Relaxed point defects in Sr3CoC3N3 (P63/m)

Each is one defect in a periodic cell, named by the atoms that it adds and removes. Nearby atoms may have rearranged, and its site needn't be the most stable one. Unless it was free, the lattice is the bulk crystal's, which may come from another functional.

N in place of one Sr atom (C18Co6N19Sr17, charge -1), relaxed in r2SCAN:
60
Lattice="8.6797 0 -5.3884 -4.3398 7.5168 -5.3884 4.3398 7.5168 5.3884" pbc="T T T"
N 4.863 8.33 -9.423
N 3.326 5.416 -6.771
Sr 6.241 5.353 -6.834
N 7.273 2.118 -6.731
C 3.683 4.229 -6.747
Sr 1.321 7.068 -6.685
N 2.999 9.667 -6.732
Sr 5.465 10.227 -6.69
N 7.515 12.863 -6.737
N 7.053 7.705 -6.592
C 7.021 5.193 -4.055
N 5.844 5.567 -4.053
C 1.15 6.357 -4.057
N 1.963 7.29 -4.059
N 9.425 1.999 -4.042
Sr 6.783 2.283 -4.03
C 9.577 3.247 -4.048
Sr 3.363 4.78 -4.045
Co 0.142 4.935 -4.047
Co 8.739 4.954 -4.045
C -1.592 5.142 -4.049
C 9.752 6.372 -4.039
Sr 7.399 8.04 -4.01
N 5.446 9.685 -4.025
Sr 2.429 9.788 -4.04
C 5.025 10.851 -4.029
Co 4.327 12.448 -4.024
Sr 7.681 12.382 -4.049
C 2.607 12.719 -4.015
C 5.3 13.881 -4.022
N 2.633 0.218 -1.48
C 3.372 1.192 -1.383
C 6.112 2.359 -1.356
Co 4.397 2.61 -1.422
Sr 1.097 2.694 -1.401
C 3.671 4.188 -1.358
Sr 1.334 7.077 -1.433
N 7.039 7.636 -1.356
N 2.969 9.511 -1.351
Sr 6.278 5.214 -1.305
N 3.195 5.335 -1.312
Sr 10.075 7.107 -1.312
C -0.931 8.711 -1.323
C 7.706 8.688 -1.334
C 1.771 9.842 -1.347
C 10.402 9.903 -1.335
Co 0.061 10.146 -1.312
Co 8.675 10.126 -1.328
Sr 5.386 10.297 -1.338
C -0.666 11.719 -1.324
Sr 1.919 12.839 -1.289
Sr 7.336 8.009 1.321
N 5.373 9.615 1.331
Sr 2.433 9.9 1.329
C 5.067 10.823 1.339
N 1.514 12.665 1.344
Sr 3.296 4.624 1.354
N 5.744 5.499 1.356
N 10.317 7.401 1.359
N 1.608 7.481 1.358

N in place of one Sr atom (C18Co6N19Sr17, charge -3), relaxed in r2SCAN:
60
Lattice="8.6797 0 -5.3884 -4.3398 7.5168 -5.3884 4.3398 7.5168 5.3884" pbc="T T T"
Sr 6.228 5.241 -6.793
N 2.922 9.388 -6.827
Sr 5.329 10.15 -6.808
N 3.179 5.265 -6.736
Sr 1.218 6.967 -6.699
C 7.538 8.582 -6.674
N 6.698 7.681 -6.592
Sr 2.676 9.557 -4.166
N 9.707 2.203 -4.107
Sr 6.761 2.276 -4.081
C 9.327 3.372 -4.083
Co -0.01 4.912 -4.066
Co 8.642 4.985 -4.056
C -1.741 5.172 -4.069
C 6.922 5.214 -4.071
N 5.697 5.447 -4.078
C 9.7 6.368 -4.07
N 1.941 7.154 -4.056
C 5.009 10.924 -4.07
Co 4.284 12.504 -4.098
C 5.328 13.894 -4.086
Sr 3.26 4.66 -4.05
C 1.054 6.287 -4.041
Sr 7.312 7.996 -4.037
N 5.451 9.762 -4.033
Sr 7.582 12.228 -3.975
N 1.022 10.444 -2.686
C 1.638 9.902 -1.648
N 2.528 0.152 -1.494
Co 4.348 2.508 -1.471
C 3.288 1.11 -1.41
C 6.054 2.202 -1.423
Sr 1.029 2.7 -1.377
C 3.632 4.092 -1.373
Sr 6.187 5.198 -1.396
Sr 10.056 6.997 -1.409
Sr 1.368 7.074 -1.374
N 6.771 7.693 -1.389
C 7.579 8.638 -1.366
N 2.844 9.423 -1.41
N 11.573 9.538 -1.414
C 10.361 9.79 -1.398
Sr 1.76 12.746 -1.379
N 3.185 5.247 -1.325
Co 8.632 10.016 -1.34
Sr 5.227 10.205 -1.347
C 7.95 11.619 -1.334
N -1.039 12.912 -1.347
Co -0.236 10.077 -1.172
C -0.826 11.699 -1.146
N 5.706 5.606 1.239
Sr 2.289 9.859 1.154
C 6.892 5.26 1.278
N 10.48 7.314 1.321
N 1.692 7.406 1.326
Sr 7.273 8 1.29
N 5.376 9.645 1.32
C 4.953 10.819 1.33
N 1.368 12.755 1.338
Sr 3.513 4.158 1.436

N in place of one Sr atom (C18Co6N19Sr17, charge +2, atomic moments summing to 2.2 μB), loosely relaxed in r2SCAN:
60
Lattice="8.6797 0 -5.3884 -4.3398 7.5168 -5.3884 4.3398 7.5168 5.3884" pbc="T T T"
N 2.817 9.615 -6.853
Sr 6.235 5.199 -6.762
N 3.174 5.259 -6.765
N -1.651 7.697 -6.844
Sr 5.367 10.187 -6.84
Sr 1.276 6.969 -6.707
N 7.017 7.678 -6.648
C 1.648 9.788 -6.553
N 7.588 12.704 -6.611
Sr 6.748 2.259 -4.1
C 9.261 3.335 -4.051
Sr 3.301 4.693 -4.103
Co 0.031 4.974 -4.056
C -1.722 5.112 -4.077
C 9.677 6.415 -4.073
N 5.581 9.77 -4.13
C 5.029 10.883 -4.106
N 9.409 2.121 -4.049
C 0.72 3.388 -3.998
Co 8.683 4.998 -4.047
C 6.959 5.133 -4.038
N 5.727 5.308 -4.025
C 1.119 6.355 -4.048
N 2.034 7.17 -4.037
Sr 7.278 7.908 -4.007
Sr 2.508 9.698 -4.035
N 0.001 10.071 -4.027
Sr 7.535 12.231 -3.993
Co 4.268 12.446 -4.041
C 5.248 13.872 -4.016
Co -0.008 10.051 -2.118
C -1.02 8.605 -1.684
N 3.152 5.119 -1.469
C 1.657 9.81 -1.512
C -0.694 11.585 -1.507
Sr 1.254 6.945 -1.392
N 6.843 7.649 -1.372
C 7.608 8.628 -1.363
N 11.585 9.569 -1.368
C 10.363 9.791 -1.359
Sr 5.381 10.31 -1.377
C 7.964 11.619 -1.362
Sr 1.917 12.769 -1.358
Sr 6.268 5.182 -1.332
Sr 9.999 7.003 -1.346
Co 8.643 10.02 -1.347
Sr 1.03 2.66 -1.245
C 3.625 4.035 -1.173
N 2.835 9.641 -1.24
C 3.326 1.092 -0.994
Co 4.336 2.525 -0.546
Sr 3.289 4.85 1.347
N 1.683 7.451 1.276
Sr 7.284 7.945 1.289
N 1.396 12.529 1.291
C 6.889 5.241 1.352
N 5.732 5.678 1.356
N 10.275 7.391 1.397
Sr 2.451 9.819 1.396
N 5.544 9.769 1.421

N in place of one Sr atom (C18Co6N19Sr17, charge +4, atomic moments summing to 0.2 μB), loosely relaxed in r2SCAN:
60
Lattice="8.6797 0 -5.3884 -4.3398 7.5168 -5.3884 4.3398 7.5168 5.3884" pbc="T T T"
Sr 5.341 10.247 -6.85
Sr 6.22 5.18 -6.762
N 3.193 5.254 -6.759
N 2.749 9.685 -6.847
Sr 1.299 6.917 -6.71
N 7.022 7.705 -6.65
N 7.566 12.606 -6.632
C 1.597 9.8 -6.514
N 5.529 9.751 -4.154
Sr 6.797 2.269 -4.14
C 9.295 3.381 -4.056
Sr 3.29 4.706 -4.138
Co 0.031 4.988 -4.055
C -1.722 5.103 -4.081
C 1.114 6.368 -4.053
C 9.669 6.447 -4.081
C 5.054 10.9 -4.111
N 9.47 2.17 -4.044
C 0.732 3.406 -3.992
Co 8.681 5.031 -4.048
C 6.952 5.114 -4.031
N 5.718 5.263 -4.006
N 2.029 7.186 -4.03
Sr 7.213 7.878 -3.98
Sr 2.665 9.652 -4.024
N -0.01 10.032 -4.015
Sr 7.544 12.293 -3.963
Co 4.286 12.455 -4.046
C 2.564 12.731 -4.03
C 5.248 13.897 -4.01
Co -0.019 10.023 -2.314
C -1.03 8.618 -1.704
N 2.718 0.218 -1.459
N 3.129 5.002 -1.457
C 1.607 9.808 -1.538
C -0.677 11.521 -1.537
Sr 1.217 6.875 -1.402
N 6.806 7.662 -1.366
C 7.591 8.626 -1.37
N 11.576 9.571 -1.364
C 10.352 9.786 -1.366
Co 8.634 10.008 -1.365
Sr 5.404 10.333 -1.362
C 7.972 11.608 -1.37
Sr 1.978 12.779 -1.354
Sr 6.299 5.203 -1.331
Sr 9.972 7.019 -1.346
Sr 0.984 2.669 -1.247
N 2.773 9.699 -1.248
C 3.635 3.958 -1.132
C 3.342 1.104 -0.964
Co 4.333 2.499 -0.325
N 1.749 7.432 1.242
Sr 3.263 5.008 1.35
Sr 7.251 7.929 1.257
N 1.399 12.498 1.264
N 5.737 5.629 1.37
N 10.283 7.407 1.412
Sr 2.484 9.813 1.424
N 5.568 9.794 1.434

N in place of one Sr atom (C18Co6N19Sr17, charge -2, atomic moments summing to 0.5 μB), relaxed in r2SCAN:
60
Lattice="8.6797 0 -5.3884 -4.3398 7.5168 -5.3884 4.3398 7.5168 5.3884" pbc="T T T"
Sr 6.256 5.198 -6.805
N 2.923 9.36 -6.83
Sr 5.32 10.087 -6.819
N 3.232 5.312 -6.737
Sr 1.222 6.966 -6.701
N 6.886 7.634 -6.605
C 7.63 8.606 -6.592
Sr 2.609 9.579 -4.195
N 9.677 2.143 -4.099
Sr 6.765 2.256 -4.082
C 9.338 3.323 -4.074
Co -0.002 4.878 -4.087
C -1.732 5.106 -4.087
C 6.95 5.181 -4.076
N 5.733 5.45 -4.09
C 9.693 6.35 -4.059
N 5.404 9.693 -4.06
C 4.987 10.868 -4.082
Co 4.285 12.46 -4.09
C 5.314 13.862 -4.081
Sr 3.279 4.703 -4.048
Co 8.67 4.947 -4.044
C 1.028 6.278 -4.05
N 1.879 7.179 -4.046
Sr 7.28 7.946 -3.989
Sr 7.572 12.225 -3.963
N 1.04 10.615 -2.618
C 1.64 9.909 -1.697
N 2.561 0.183 -1.486
Co 4.367 2.538 -1.459
C 3.316 1.145 -1.401
C 6.066 2.206 -1.433
Sr 1.029 2.676 -1.369
C 3.645 4.117 -1.379
Sr 6.221 5.178 -1.395
Sr 1.336 7.01 -1.37
Sr 9.988 7.017 -1.395
N 6.799 7.666 -1.38
C 7.569 8.643 -1.359
N 2.762 9.336 -1.404
N 11.548 9.569 -1.41
C 10.332 9.806 -1.393
Sr 5.212 10.175 -1.357
Sr 1.798 12.837 -1.367
N -1.015 13.003 -1.356
N 3.194 5.271 -1.319
Co 8.604 10.032 -1.342
C 7.954 11.65 -1.332
Co -0.242 10.158 -1.212
C -0.89 11.787 -1.198
N 5.731 5.664 1.23
Sr 2.319 9.828 1.213
C 6.9 5.269 1.279
N 10.439 7.305 1.317
N 1.648 7.414 1.333
Sr 7.282 8.011 1.296
N 5.329 9.592 1.317
C 4.96 10.782 1.321
N 1.373 12.661 1.318
Sr 3.474 4.354 1.383

N in place of one Co atom (C18Co5N19Sr18, charge -2), loosely relaxed in r2SCAN:
60
Lattice="8.6797 0 -5.3884 -4.3398 7.5168 -5.3884 4.3398 7.5168 5.3884" pbc="T T T"
Sr 5.379 10.486 -6.837
N 3.165 5.176 -6.746
Sr 1.365 6.969 -6.725
N 6.827 7.67 -6.744
N 2.975 9.548 -6.725
C 1.749 9.741 -6.749
N 7.472 12.693 -6.704
Sr 6.375 5.112 -6.552
N 7.983 4.357 -4.554
C 9.324 4.061 -4.169
N 9.718 2.739 -4.097
Sr 3.514 4.818 -4.059
N 2.012 7.257 -4.06
Sr 2.447 9.794 -4.065
N 5.474 9.778 -4.057
C 5.004 10.924 -4.056
Sr 6.928 2.148 -4.046
C 0.685 3.488 -4.042
Co -0.024 5.08 -4.035
C -1.757 5.311 -4.006
N 5.902 5.418 -4.034
N -2.974 5.547 -4.006
C 1.099 6.415 -4.043
Sr 7.157 7.799 -4.019
Sr -1.746 8.197 -4.025
Sr 7.641 12.178 -4.021
Co 4.291 12.516 -4.026
C 2.553 12.738 -4.021
C 5.397 13.857 -4.046
N 6.297 14.711 -4.047
C 7.143 4.986 -3.662
Co 4.35 2.412 -1.356
C 3.657 4.007 -1.38
N 3.17 5.149 -1.378
Sr 6.09 5.261 -1.356
Sr 1.475 7.045 -1.393
Sr 10.047 6.989 -1.377
N 11.671 9.477 -1.415
N 2.986 9.574 -1.368
C 10.457 9.72 -1.372
C 1.758 9.782 -1.353
N 2.363 0.195 -1.319
C 3.238 1.077 -1.329
Sr 1.044 2.909 -1.32
N 6.743 7.756 -1.286
C -1.055 8.617 -1.324
C 7.613 8.639 -1.322
Co 0.033 9.988 -1.331
Co 8.729 9.975 -1.349
Sr 5.418 10.361 -1.345
C -0.684 11.569 -1.319
C 8.034 11.569 -1.346
Sr 1.86 12.726 -1.325
Sr 3.147 4.681 1.347
C 1.064 6.819 1.264
Sr 2.521 9.773 1.338
N 5.446 9.836 1.335
N 5.68 5.465 1.396
N 2.229 7.212 1.37
Sr 7.22 8.012 1.372

N in place of one Co atom (C18Co5N19Sr18, charge -4, atomic moments summing to 1 μB), loosely relaxed in r2SCAN:
60
Lattice="8.6797 0 -5.3884 -4.3398 7.5168 -5.3884 4.3398 7.5168 5.3884" pbc="T T T"
N 3.15 5.244 -6.778
Sr 1.407 7.084 -6.758
N 7.043 7.581 -6.78
Sr 5.366 9.964 -6.76
N 7.268 2.33 -6.731
Sr 6.107 5.196 -6.708
N -1.845 7.644 -6.747
N 2.885 9.576 -6.69
Sr 3.213 4.948 -4.087
Co -0.046 4.977 -4.074
N 5.618 5.369 -4.096
C 0.914 6.436 -4.076
C 9.593 7.279 -4.141
N 1.665 7.429 -4.069
Sr 7.088 7.844 -4.084
Sr -1.58 8.034 -4.066
Sr 2.554 9.78 -4.051
Sr 7.586 12.249 -4.056
Co 4.333 12.546 -4.064
C 5.383 13.939 -4.076
N 9.515 2.178 -4.037
Sr 6.974 2.305 -4.04
C 0.678 3.383 -4.041
C 6.836 5.09 -4.003
C -1.764 5.191 -4.034
N 5.449 9.767 -4.013
C 5.043 10.945 -4.05
C 9.77 3.523 -3.925
N 9.769 4.339 -2.897
Sr 9.791 6.485 -1.6
C 3.268 1.102 -1.361
Co 4.281 2.506 -1.393
C 3.571 4.104 -1.425
Sr 6.031 5.197 -1.406
N 3.099 5.255 -1.418
Sr 1.368 7.122 -1.374
N 6.916 7.552 -1.378
C -0.965 8.634 -1.394
C 7.646 8.56 -1.394
N 2.963 9.687 -1.355
C 1.73 9.871 -1.365
Co 8.635 9.997 -1.369
Co 0.01 10.086 -1.371
Sr 5.422 10.233 -1.363
C 7.932 11.59 -1.367
Sr 1.952 12.708 -1.38
C 6.011 2.323 -1.346
C 10.371 9.842 -1.338
C -0.612 11.726 -1.339
N -0.854 12.938 -1.272
Sr 1.085 2.827 -1.173
Sr 3.259 4.959 1.322
C 6.953 5.265 1.287
N 5.752 5.585 1.294
N 2.155 7.264 1.27
Sr 7.308 8.026 1.321
N 5.364 9.708 1.35
N 10.511 7.376 1.352
Sr 2.435 9.852 1.367
N 1.352 12.922 1.374

N in place of one Co atom (C18Co5N19Sr18, charge -1, atomic moments summing to 0.5 μB), loosely relaxed in r2SCAN:
60
Lattice="8.6797 0 -5.3884 -4.3398 7.5168 -5.3884 4.3398 7.5168 5.3884" pbc="T T T"
N 2.974 9.632 -6.787
Sr 5.436 10.341 -6.774
C 3.686 4.122 -6.714
Sr 6.329 5.115 -6.66
N 3.307 5.307 -6.726
Sr 1.389 7.008 -6.735
N 6.863 7.656 -6.727
N 7.495 12.711 -6.683
N 8.172 4.307 -4.545
Sr 6.726 2.267 -4.102
N 6.041 5.226 -4.07
C 1.109 6.403 -4.054
N 1.998 7.269 -4.064
C 9.676 7.311 -4.119
Sr 2.456 9.793 -4.069
C 5.383 13.907 -4.067
N 6.237 14.801 -4.081
C 0.676 3.452 -4.025
Sr 3.504 4.788 -4.035
Co -0.002 5.057 -4.038
C -1.731 5.272 -4.031
N -2.954 5.485 -4.02
Sr 7.175 7.898 -3.99
Sr -1.603 8.152 -4.035
N 5.402 9.772 -4.038
C 4.993 10.941 -4.043
Sr 7.631 12.234 -4.015
Co 4.308 12.539 -4.03
C 2.579 12.735 -4.027
C 9.274 3.829 -3.794
C 7.332 5.147 -3.769
Sr 9.956 6.916 -1.466
C 6.083 2.266 -1.37
Co 4.347 2.427 -1.354
Sr 6.169 5.214 -1.357
Sr 1.43 7.029 -1.369
N 2.98 9.524 -1.357
N 11.571 9.468 -1.449
C 10.358 9.72 -1.408
C 1.762 9.774 -1.359
N 2.365 0.205 -1.331
C 3.243 1.083 -1.338
Sr 0.977 2.79 -1.302
C 3.611 3.999 -1.34
N 3.088 5.124 -1.343
N 6.756 7.703 -1.284
C -1.021 8.609 -1.331
C 7.564 8.645 -1.309
Co 0.038 9.996 -1.346
Co 8.641 10.013 -1.338
Sr 5.391 10.36 -1.328
C -0.679 11.579 -1.312
Sr 1.87 12.742 -1.33
N 1.119 2.644 1.294
N 2.195 7.035 1.253
Sr 2.464 9.823 1.325
Sr 3.238 4.684 1.386
N 5.696 5.426 1.368
Sr 7.214 8.013 1.369
N 5.392 9.788 1.366

N in place of one Co atom (C18Co5N19Sr18, charge -5, atomic moments summing to 0.5 μB), loosely relaxed in r2SCAN:
60
Lattice="8.6797 0 -5.3884 -4.3398 7.5168 -5.3884 4.3398 7.5168 5.3884" pbc="T T T"
N 3.149 5.273 -6.78
Sr 1.378 7.08 -6.758
N -1.816 7.624 -6.761
N 7.035 7.602 -6.796
Sr 5.346 9.93 -6.752
N 7.264 2.312 -6.729
Sr 6.129 5.19 -6.673
N 2.869 9.535 -6.669
Co -0.046 4.967 -4.083
Sr 3.253 5.017 -4.093
N 5.659 5.372 -4.091
C 0.902 6.433 -4.083
C 9.594 7.283 -4.141
N 1.628 7.445 -4.075
Sr 7.081 7.821 -4.087
Sr -1.56 8.041 -4.076
C 5.055 10.954 -4.058
Sr 7.586 12.264 -4.053
Co 4.335 12.555 -4.081
C 5.378 13.958 -4.084
N 9.487 2.1 -4.017
Sr 6.987 2.369 -4.025
C 0.681 3.373 -4.042
C 6.898 5.114 -3.974
C -1.765 5.186 -4.03
Sr 2.58 9.771 -4.037
N 5.469 9.778 -4.014
N 9.81 4.264 -2.915
Sr 9.723 6.391 -1.643
C 3.266 1.108 -1.366
Co 4.275 2.512 -1.394
C 3.545 4.103 -1.425
N 3.041 5.239 -1.425
Sr 5.986 5.217 -1.436
Sr 1.334 7.12 -1.369
N 6.93 7.566 -1.357
C 7.655 8.577 -1.385
C -0.973 8.654 -1.407
C 1.73 9.883 -1.357
Co 8.632 10.024 -1.38
Co 0.01 10.101 -1.373
Sr 5.429 10.222 -1.365
C 7.93 11.618 -1.374
Sr 1.96 12.696 -1.388
C 6.003 2.316 -1.32
N 2.967 9.718 -1.345
C 10.368 9.844 -1.341
C -0.61 11.741 -1.336
N -0.869 12.949 -1.263
Sr 1.075 2.841 -1.141
Sr 3.254 4.95 1.311
C 6.948 5.267 1.273
N 5.755 5.615 1.296
N 2.158 7.255 1.267
Sr 7.306 8.028 1.317
N 10.494 7.403 1.365
N 5.354 9.693 1.356
Sr 2.441 9.836 1.37
N 1.356 12.943 1.366
C 1.194 3.431 1.453

N in place of one C atom (C17Co6N19Sr18, charge +1), loosely relaxed in r2SCAN:
60
Lattice="8.6797 0 -5.3884 -4.3398 7.5168 -5.3884 4.3398 7.5168 5.3884" pbc="T T T"
N 2.963 9.619 -6.757
N 7.536 12.764 -6.755
N 7.298 2.069 -6.719
Sr 6.207 5.218 -6.741
N 3.244 5.268 -6.728
Sr 1.4 7.03 -6.733
N -1.847 7.7 -6.734
N 6.851 7.676 -6.713
Sr 5.413 10.312 -6.697
Sr 6.751 2.286 -4.041
C 0.669 3.404 -4.05
C 9.365 3.45 -4.04
Sr 3.24 4.703 -4.043
Co -0.007 5.005 -4.031
Co 8.59 5.023 -4.04
C -1.733 5.233 -4.033
N 6.921 5.245 -4.041
N 5.712 5.445 -4.038
N -2.951 5.462 -4.033
C 1.04 6.393 -4.047
C 9.714 6.368 -4.038
N 1.833 7.347 -4.049
Sr -1.359 8 -4.041
Sr 7.286 8.043 -4.04
Sr 2.452 9.818 -4.044
N 5.448 9.766 -4.035
C 5.016 10.929 -4.033
Sr 7.623 12.237 -4.042
Co 4.336 12.529 -4.045
C 2.609 12.742 -4.045
C 5.385 13.915 -4.033
C 3.301 1.123 -1.353
C 6.079 2.306 -1.356
Co 4.352 2.511 -1.364
Sr 1.068 2.776 -1.385
Sr 1.404 7.044 -1.384
N 6.876 7.663 -1.375
C 7.654 8.628 -1.354
C -0.684 11.613 -1.354
C 3.656 4.102 -1.346
Sr 6.218 5.212 -1.339
N 3.213 5.261 -1.335
Sr 10.079 7.037 -1.308
C -1.035 8.631 -1.338
N 2.952 9.564 -1.345
C 1.736 9.801 -1.347
C 10.417 9.812 -1.343
Co 0.009 10.018 -1.348
Co 8.692 10.021 -1.338
Sr 5.391 10.305 -1.348
C 8.006 11.62 -1.342
Sr 1.893 12.738 -1.345
Sr 3.32 4.69 1.35
N 5.729 5.444 1.34
Sr 7.287 7.998 1.34
Sr 2.437 9.837 1.347
N 5.449 9.76 1.335
N 1.169 2.324 1.353
N 1.815 7.313 1.356
N 10.525 7.347 1.354

N in place of one C atom (C17Co6N19Sr18, charge -1), loosely relaxed in r2SCAN:
60
Lattice="8.6797 0 -5.3884 -4.3398 7.5168 -5.3884 4.3398 7.5168 5.3884" pbc="T T T"
N 2.941 9.681 -6.751
N 7.262 2.181 -6.705
Sr 6.193 5.198 -6.693
N 3.265 5.279 -6.746
Sr 1.422 7.051 -6.745
N -1.868 7.658 -6.734
N 6.827 7.66 -6.75
Sr 5.41 10.305 -6.733
N 7.597 12.784 -6.716
N 5.408 9.765 -4.05
Co 4.392 12.57 -4.058
C 2.662 12.744 -4.059
Sr 6.661 2.551 -4.043
C 0.684 3.368 -4.041
C 9.4 3.454 -4.038
Sr 3.321 4.814 -4.048
Co 0.015 4.981 -4.031
Co 8.744 5.039 -4.03
C -1.711 5.193 -4.021
N 5.711 5.176 -4.046
N 6.993 5.305 -4.032
C 1.033 6.396 -4.042
C 9.742 6.51 -4.031
N 1.777 7.392 -4.041
Sr 7.067 7.778 -4.044
Sr -1.365 8 -4.031
Sr 2.473 9.835 -4.046
C 5.042 10.951 -4.043
Sr 7.639 12.194 -4.038
C 5.421 13.986 -4.042
N 3.223 5.25 -1.356
Sr 6.187 5.198 -1.39
C 7.604 8.595 -1.386
N 2.947 9.63 -1.365
C 10.368 9.836 -1.356
Co 8.639 9.999 -1.385
Sr 5.396 10.291 -1.35
C 7.973 11.608 -1.36
C 3.27 1.092 -1.339
C 6.048 2.318 -1.343
Co 4.318 2.479 -1.332
Sr 1.054 2.792 -1.348
C 3.632 4.078 -1.345
Sr 1.409 7.038 -1.335
Sr 10.111 7.063 -1.345
N 6.804 7.647 -1.339
C -1.054 8.611 -1.323
C 1.718 9.808 -1.35
Co -0.007 10.005 -1.33
C -0.673 11.612 -1.337
Sr 1.923 12.695 -1.344
N 5.771 5.388 1.334
N 10.481 7.478 1.347
Sr 7.285 8.003 1.337
Sr 2.455 9.767 1.348
N 1.181 2.301 1.351
Sr 3.289 4.771 1.352
N 2.08 7.245 1.358
N 5.359 9.688 1.352
N 1.408 12.935 1.365

N in place of one C atom (C17Co6N19Sr18, charge -3), loosely relaxed in r2SCAN:
60
Lattice="8.6797 0 -5.3884 -4.3398 7.5168 -5.3884 4.3398 7.5168 5.3884" pbc="T T T"
N 3.247 5.258 -6.766
N 6.766 7.711 -6.801
Sr 5.376 10.296 -6.763
N 7.252 2.247 -6.716
Sr 1.436 7.045 -6.726
N 2.913 9.706 -6.715
Sr 6.183 5.235 -6.561
N 6.931 5.53 -4.205
Sr 7.233 7.902 -4.084
Sr -1.467 7.995 -4.057
N 5.421 9.774 -4.059
Sr 2.465 9.863 -4.051
C 5.051 10.961 -4.059
C 2.661 12.724 -4.094
Sr 6.724 2.535 -4.044
C 0.712 3.422 -4.047
C 9.326 3.454 -3.99
Sr 3.358 4.657 -4.033
Co 0.05 5.037 -4.04
N 5.708 4.978 -4.036
Co 8.767 5.07 -3.96
C -1.682 5.211 -4.004
C 1.106 6.433 -4.015
C 9.755 6.513 -4.027
N 1.9 7.389 -4.022
Sr 7.645 12.237 -4.039
Co 4.396 12.578 -4.049
C 5.43 13.994 -4.043
Sr 6.272 5.182 -1.578
N 2.378 0.117 -1.388
C 3.205 1.047 -1.361
Sr 10.166 7.088 -1.378
N 6.717 7.671 -1.375
C -1.07 8.621 -1.385
C 7.567 8.579 -1.402
C 1.71 9.839 -1.356
C 10.35 9.853 -1.376
Co -0.016 10.021 -1.37
Co 8.618 9.977 -1.396
Sr 5.403 10.281 -1.359
C 7.949 11.583 -1.37
Sr 1.936 12.668 -1.351
C 6.011 2.278 -1.321
Co 4.282 2.411 -1.293
Sr 1.037 2.831 -1.301
C 3.624 4.025 -1.301
N 3.221 5.196 -1.338
Sr 1.485 7.085 -1.315
N 2.952 9.732 -1.343
C -0.663 11.634 -1.338
N -0.993 12.834 -1.318
N 1.097 2.273 1.342
N 5.766 5.324 1.29
N 2.025 7.359 1.348
Sr 7.224 7.961 1.312
Sr 3.252 4.784 1.353
N 10.528 7.458 1.354
N 5.398 9.742 1.351
Sr 2.5 9.815 1.353
N 1.425 12.878 1.352

N in place of one C atom (C17Co6N19Sr18, charge -2, atomic moments summing to 0.8 μB), loosely relaxed in r2SCAN:
60
Lattice="8.6797 0 -5.3884 -4.3398 7.5168 -5.3884 4.3398 7.5168 5.3884" pbc="T T T"
N 3.234 5.237 -6.774
N 6.746 7.736 -6.757
Sr 5.376 10.336 -6.777
N 7.264 2.2 -6.733
Sr 1.413 7.031 -6.737
N 2.926 9.692 -6.741
Sr 6.255 5.219 -6.54
Sr 3.363 4.619 -4.051
N 5.712 4.965 -4.052
N 5.409 9.772 -4.068
Sr 2.442 9.856 -4.063
C 5.026 10.951 -4.066
Co 4.376 12.567 -4.059
C 2.642 12.736 -4.092
C 5.414 13.976 -4.056
Sr 6.731 2.516 -4.048
C 0.693 3.421 -4.038
C 9.307 3.479 -4.038
Co 0.034 5.035 -4.041
Co 8.739 5.098 -4.037
C -1.698 5.232 -4.002
N 6.92 5.583 -4.048
C 1.111 6.413 -4.039
C 9.759 6.516 -4.044
N 1.925 7.35 -4.044
Sr -1.469 8.015 -4.044
Sr 7.289 7.963 -4.048
Sr 7.646 12.224 -4.049
Sr 6.239 5.21 -1.555
N 2.386 0.136 -1.365
N 3.242 5.203 -1.351
Sr 10.149 7.07 -1.375
C -1.079 8.631 -1.356
C 7.557 8.601 -1.366
N 2.961 9.657 -1.365
C 1.728 9.812 -1.355
C 10.367 9.829 -1.377
Co 0.003 10.005 -1.36
Co 8.636 9.971 -1.403
Sr 5.397 10.333 -1.359
C 7.98 11.58 -1.395
C 3.218 1.059 -1.341
C 6.028 2.282 -1.333
Co 4.298 2.42 -1.307
Sr 1.043 2.829 -1.312
C 3.648 4.034 -1.318
Sr 1.471 7.033 -1.334
N 6.694 7.711 -1.327
C -0.656 11.614 -1.348
Sr 1.934 12.687 -1.348
N -1.036 12.797 -1.33
Sr 3.251 4.762 1.342
N 5.753 5.37 1.312
N 2.056 7.325 1.34
N 10.519 7.434 1.343
Sr 7.238 7.971 1.333
Sr 2.493 9.809 1.35
N 1.096 2.305 1.352
N 5.401 9.751 1.351
N 1.416 12.932 1.377
